Relaxed structures: Pm-3m K3OI(100) on I-4 Cu2ZnSnS4(100)

2 cells of K3OI(100) on 1 of Cu2ZnSnS4(100), with [010] along [010]; the film is strained by +2.6% and +2.4% in the plane and −0.8% along its normal. The learned potential PET-MAD placed the film on the substrate, for up to three pairs of terminations. DFT then relaxed up to 6 Å on each side of the interface, with the rest of the substrate held and the rest of the film rigid, and the same atoms of each slab alone.

The interface (18 Cu, 8 I, 24 K, 8 O, 36 S, 9 Sn and 9 Zn atoms), relaxed in r2SCAN+rVV10:
112
Lattice="5.3958 0 0 0 10.7689 0 0 0 57.6" pbc="T T F"
S 1.843 4.797 6.792
S 3.369 6.274 6.896
Sn 2.123 8.341 8.006
Zn 5.387 5.524 8.182
Cu 2.264 3.329 8.381
Cu 0.347 10.395 8.771
S 1.499 1.409 9.314
S 4.068 4.079 9.467
S 4.008 9.297 9.479
S 1.252 6.74 9.69
Cu 2.706 5.37 10.785
Zn 2.773 10.751 10.778
Sn 0.036 2.68 10.87
Cu 5.345 8.118 10.932
S 4.066 6.667 12.137
S 1.294 9.521 12.147
S 1.458 4.083 12.246
S 4.011 1.289 12.263
Cu 0 0 13.542
Cu 2.698 2.692 13.542
Zn 0 5.385 13.542
Sn 2.698 8.077 13.542
S 1.393 1.3 14.813
S 3.968 4.085 14.847
S 4.125 9.469 14.935
S 1.305 6.684 14.97
Zn 2.698 0 16.24
Sn 0 2.692 16.24
Cu 2.698 5.385 16.24
Cu 0 8.077 16.24
S 4.091 6.684 17.511
S 1.27 9.469 17.545
S 1.428 4.085 17.633
S 4.003 1.3 17.668
Cu 0 0 18.938
Cu 2.698 2.692 18.938
Zn 0 5.385 18.938
Sn 2.698 8.077 18.938
S 1.393 1.3 20.208
S 3.968 4.085 20.243
S 4.125 9.469 20.331
S 1.305 6.684 20.365
Zn 2.698 0 21.636
Sn 0 2.692 21.636
Cu 2.698 5.385 21.636
Cu 0 8.077 21.636
S 4.091 6.684 22.906
S 1.27 9.469 22.941
S 1.428 4.085 23.029
S 4.003 1.3 23.063
Cu 0 0 24.334
Cu 2.698 2.692 24.334
Zn 0 5.385 24.334
Sn 2.698 8.077 24.334
S 1.401 1.286 25.566
S 3.948 4.115 25.633
S 4.146 9.454 25.74
S 1.292 6.713 25.782
Sn 0.022 2.707 26.952
Zn 2.616 10.694 27.005
Cu 2.736 5.457 27.074
Cu 0.009 8.099 27.185
S 3.93 1.368 28.38
S 1.408 4.12 28.389
S 4.048 6.732 28.401
S 1.434 9.395 28.452
Cu 4.949 10.297 28.987
Cu 3.107 3.26 29.414
Zn 0.229 5.71 29.609
Sn 3.36 8.644 30.135
S 4.587 3.71 30.956
S 1.544 6.822 31.078
K 3.657 0.994 31.719
O 3.504 9.152 32.222
K 0.817 9.447 32.193
K 1.618 4.063 32.373
K 4.165 6.51 32.549
O 4.166 3.839 32.584
I 1.209 1.174 34.883
K 3.73 9.229 34.957
K 4.004 3.757 35.095
I 1.23 6.484 35.202
K 3.899 1.121 37.595
K 1.201 3.813 37.595
O 3.899 3.813 37.595
K 3.899 6.505 37.595
K 1.201 9.197 37.595
O 3.899 9.197 37.595
I 1.201 1.121 40.203
K 3.899 3.813 40.203
I 1.201 6.505 40.203
K 3.899 9.197 40.203
K 3.899 1.121 42.811
K 1.201 3.813 42.811
O 3.899 3.813 42.811
K 3.899 6.505 42.811
K 1.201 9.197 42.811
O 3.899 9.197 42.811
I 1.201 1.121 45.419
K 3.899 3.813 45.419
I 1.201 6.505 45.419
K 3.899 9.197 45.419
K 3.894 1.121 47.983
K 1.214 3.819 47.987
O 3.899 3.816 48.049
K 3.894 6.505 47.983
K 1.214 9.204 47.987
O 3.899 9.2 48.049
I 1.196 1.123 50.417
I 1.196 6.508 50.417
K 3.902 3.813 50.548
K 3.902 9.198 50.548

The strained slab of Pm-3m K3OI(100) alone (8 I, 24 K and 8 O atoms), relaxed in r2SCAN+rVV10:
40
Lattice="5.3958 0 0 0 10.7689 0 0 0 32" pbc="T T F"
K 4.082 1.364 6.889
K 1.389 4.052 6.893
K 4.082 6.748 6.889
K 1.389 9.437 6.893
O 4.08 4.052 7.004
O 4.08 9.437 7.004
I 1.382 1.357 9.5
I 1.382 6.742 9.5
K 4.081 4.053 9.565
K 4.081 9.437 9.565
K 4.083 1.36 12.158
K 1.385 4.053 12.158
O 4.083 4.053 12.158
K 4.083 6.745 12.158
K 1.385 9.437 12.158
O 4.083 9.437 12.158
I 1.385 1.36 14.766
K 4.083 4.053 14.766
I 1.385 6.745 14.766
K 4.083 9.437 14.766
K 4.083 1.36 17.374
K 1.385 4.053 17.374
O 4.083 4.053 17.374
K 4.083 6.745 17.374
K 1.385 9.437 17.374
O 4.083 9.437 17.374
I 1.385 1.36 19.982
K 4.083 4.053 19.982
I 1.385 6.745 19.982
K 4.083 9.437 19.982
K 4.078 1.361 22.547
K 4.078 6.745 22.547
K 1.398 4.059 22.55
O 4.083 4.056 22.613
K 1.398 9.444 22.55
O 4.083 9.44 22.613
I 1.38 1.363 24.98
I 1.38 6.748 24.98
K 4.086 4.053 25.111
K 4.086 9.438 25.111

The interface (18 Cu, 8 I, 24 K, 8 O, 36 S, 9 Sn and 9 Zn atoms), relaxed in r2SCAN+rVV10:
112
Lattice="5.3958 0 0 0 10.7689 0 0 0 60.48" pbc="T T F"
S 1.429 9.623 7.933
S 3.938 6.584 7.998
Sn 2.661 8.156 9.247
Cu 0.255 10.191 9.64
Zn 5.148 5.97 9.697
Cu 2.686 2.675 10.465
S 1.24 1.166 10.791
S 4.138 4.163 10.843
S 1.423 6.748 10.941
S 4.058 9.38 10.922
Cu 2.729 5.372 12.218
Cu 0.019 8.05 12.202
Zn 2.709 10.719 12.216
Sn 0.029 2.676 12.306
S 4.102 6.687 13.518
S 1.262 9.462 13.556
S 3.975 1.28 13.681
S 1.463 4.11 13.652
Cu 0 0 14.944
Cu 2.698 2.692 14.944
Zn 0 5.385 14.944
Sn 2.698 8.077 14.944
S 1.393 1.3 16.215
S 3.968 4.085 16.249
S 4.125 9.469 16.337
S 1.305 6.684 16.372
Zn 2.698 0 17.642
Sn 0 2.692 17.642
Cu 2.698 5.385 17.642
Cu 0 8.077 17.642
S 4.091 6.684 18.912
S 1.27 9.469 18.947
S 1.428 4.085 19.035
S 4.003 1.3 19.069
Cu 0 0 20.34
Cu 2.698 2.692 20.34
Zn 0 5.385 20.34
Sn 2.698 8.077 20.34
S 1.393 1.3 21.61
S 3.968 4.085 21.645
S 4.125 9.469 21.733
S 1.305 6.684 21.767
Zn 2.698 0 23.038
Sn 0 2.692 23.038
Cu 2.698 5.385 23.038
Cu 0 8.077 23.038
S 4.091 6.684 24.308
S 1.27 9.469 24.343
S 1.428 4.085 24.431
S 4.003 1.3 24.465
Cu 0 0 25.736
Cu 2.698 2.692 25.736
Zn 0 5.385 25.736
Sn 2.698 8.077 25.736
S 1.425 1.285 26.985
S 3.949 4.077 27.024
S 4.112 9.483 27.119
S 1.313 6.673 27.18
Sn 0.021 2.697 28.404
Cu 5.343 8.076 28.423
Cu 2.683 5.291 28.473
Zn 2.688 10.753 28.459
S 4.068 6.672 29.703
S 1.236 9.484 29.689
S 1.215 4.242 29.925
S 4.123 1.206 29.96
Cu 2.724 2.785 30.149
Cu 4.917 10.03 30.974
Sn 2.285 7.731 31.103
Zn 0.148 6.073 31.341
S 3.643 9.174 32.536
K 0.41 2.601 32.962
S 0.66 5.651 33.485
K 0.827 9.133 34.173
O 5.155 4.694 34.443
K 3.383 6.45 34.385
O 0.563 0.728 34.525
K 3.255 0.87 34.525
K 0.426 0.789 37.026
K 0.391 5.593 37.044
I 3.119 8.576 37.053
I 3.077 3.253 37.227
O 0.393 0.49 39.614
K 3.091 0.49 39.614
K 0.393 3.182 39.614
O 0.393 5.875 39.614
K 3.091 5.875 39.614
K 0.393 8.567 39.614
K 0.393 0.49 42.222
I 3.091 3.182 42.222
K 0.393 5.875 42.222
I 3.091 8.567 42.222
O 0.393 0.49 44.83
K 3.091 0.49 44.83
K 0.393 3.182 44.83
O 0.393 5.875 44.83
K 3.091 5.875 44.83
K 0.393 8.567 44.83
K 0.393 0.49 47.438
I 3.091 3.182 47.438
K 0.393 5.875 47.438
I 3.091 8.567 47.438
K 3.104 0.497 50.006
K 0.388 3.183 50.002
K 3.104 5.881 50.006
K 0.388 8.568 50.002
O 0.393 0.493 50.068
O 0.393 5.878 50.068
I 3.085 3.185 52.436
I 3.085 8.57 52.436
K 0.396 0.491 52.567
K 0.396 5.875 52.567

The interface (18 Cu, 8 I, 24 K, 8 O, 36 S, 9 Sn and 9 Zn atoms), relaxed in r2SCAN+rVV10:
112
Lattice="5.3958 0 0 0 10.7689 0 0 0 60.48" pbc="T T F"
S 3.938 6.584 7.624
S 1.429 9.623 7.559
Sn 2.661 8.156 8.872
Zn 5.148 5.97 9.323
Cu 0.255 10.191 9.265
Cu 2.686 2.675 10.091
S 1.24 1.166 10.417
S 4.138 4.163 10.469
S 4.058 9.38 10.547
S 1.423 6.748 10.567
Cu 2.729 5.372 11.844
Cu 0.019 8.05 11.828
Zn 2.709 10.719 11.841
Sn 0.029 2.676 11.932
S 4.102 6.687 13.144
S 1.262 9.462 13.182
S 3.975 1.28 13.306
S 1.463 4.11 13.278
Cu 0 0 14.57
Cu 2.698 2.692 14.57
Zn 0 5.385 14.57
Sn 2.698 8.077 14.57
S 1.393 1.3 15.84
S 3.968 4.085 15.875
S 1.305 6.684 15.997
S 4.125 9.469 15.963
Zn 2.698 0 17.268
Sn 0 2.692 17.268
Cu 2.698 5.385 17.268
Cu 0 8.077 17.268
S 4.091 6.684 18.538
S 1.27 9.469 18.573
S 4.003 1.3 18.695
S 1.428 4.085 18.661
Cu 0 0 19.966
Cu 2.698 2.692 19.966
Zn 0 5.385 19.966
Sn 2.698 8.077 19.966
S 1.393 1.3 21.236
S 3.968 4.085 21.271
S 1.305 6.684 21.393
S 4.125 9.469 21.359
Zn 2.698 0 22.664
Sn 0 2.692 22.664
Cu 2.698 5.385 22.664
Cu 0 8.077 22.664
S 4.091 6.684 23.934
S 1.27 9.469 23.969
S 4.003 1.3 24.091
S 1.428 4.085 24.056
Cu 0 0 25.362
Cu 2.698 2.692 25.362
Zn 0 5.385 25.362
Sn 2.698 8.077 25.362
S 1.451 1.254 26.621
S 3.907 4.136 26.643
S 1.28 6.694 26.797
S 4.141 9.46 26.766
Sn 5.352 2.661 27.969
Cu 2.622 5.341 28.078
Cu 5.383 8.065 28.114
Zn 2.699 10.723 28.101
S 3.97 6.726 29.333
S 1.344 9.378 29.414
S 1.256 4.15 29.503
S 4.135 1.174 29.552
Cu 2.715 2.689 29.939
Zn 0.263 5.954 30.551
Cu 5.146 10.227 30.652
Sn 2.801 8.141 31.008
S 1.368 6.711 32.288
S 3.907 9.71 32.364
K 1.253 9.475 34.551
K 1.397 4.342 34.725
I 4.1 1.755 34.795
I 4.059 6.824 35.082
K 1.37 1.556 37.131
K 4.034 9.698 37.119
O 1.338 9.651 37.191
O 1.372 4.239 37.284
K 4.07 4.212 37.304
K 1.358 6.956 37.29
I 4.05 1.56 39.841
K 1.352 4.252 39.841
I 4.05 6.944 39.841
K 1.352 9.636 39.841
K 1.352 1.56 42.448
O 1.352 4.252 42.448
K 4.05 4.252 42.448
K 1.352 6.944 42.448
O 1.352 9.636 42.448
K 4.05 9.636 42.448
I 4.05 1.56 45.056
K 1.352 4.252 45.056
I 4.05 6.944 45.056
K 1.352 9.636 45.056
K 1.352 1.56 47.664
O 1.352 4.252 47.664
K 4.05 4.252 47.664
K 1.352 6.944 47.664
O 1.352 9.636 47.664
K 4.05 9.636 47.664
I 4.047 1.556 50.324
K 1.344 4.248 50.258
I 4.047 6.94 50.324
K 1.344 9.632 50.258
O 1.35 4.251 52.818
O 1.35 9.635 52.818
K 1.354 1.56 52.935
K 4.054 4.251 52.93
K 1.354 6.945 52.935
K 4.054 9.636 52.93

The strained slab of Pm-3m K3OI(100) alone (8 I, 24 K and 8 O atoms), relaxed in r2SCAN+rVV10:
40
Lattice="5.3958 0 0 0 10.7689 0 0 0 32" pbc="T T F"
K 1.34 4.263 6.897
K 1.34 9.647 6.897
I 4.034 1.572 7.012
I 4.034 6.957 7.012
K 1.34 1.573 9.447
O 1.341 4.265 9.391
K 4.043 4.264 9.446
K 1.34 6.957 9.447
O 1.341 9.649 9.391
K 4.043 9.648 9.446
I 4.038 1.57 12.008
K 1.34 4.262 12.008
I 4.038 6.954 12.008
K 1.34 9.647 12.008
K 1.34 1.57 14.616
O 1.34 4.262 14.616
K 4.038 4.262 14.616
K 1.34 6.954 14.616
O 1.34 9.647 14.616
K 4.038 9.647 14.616
I 4.038 1.57 17.224
K 1.34 4.262 17.224
I 4.038 6.954 17.224
K 1.34 9.647 17.224
K 1.34 1.57 19.832
O 1.34 4.262 19.832
K 4.038 4.262 19.832
K 1.34 6.954 19.832
O 1.34 9.647 19.832
K 4.038 9.647 19.832
K 1.332 4.258 22.425
K 1.332 9.643 22.425
I 4.035 1.566 22.491
I 4.035 6.951 22.491
O 1.337 4.261 24.986
O 1.337 9.646 24.986
K 1.342 1.571 25.103
K 4.042 4.262 25.098
K 1.342 6.955 25.103
K 4.042 9.646 25.098
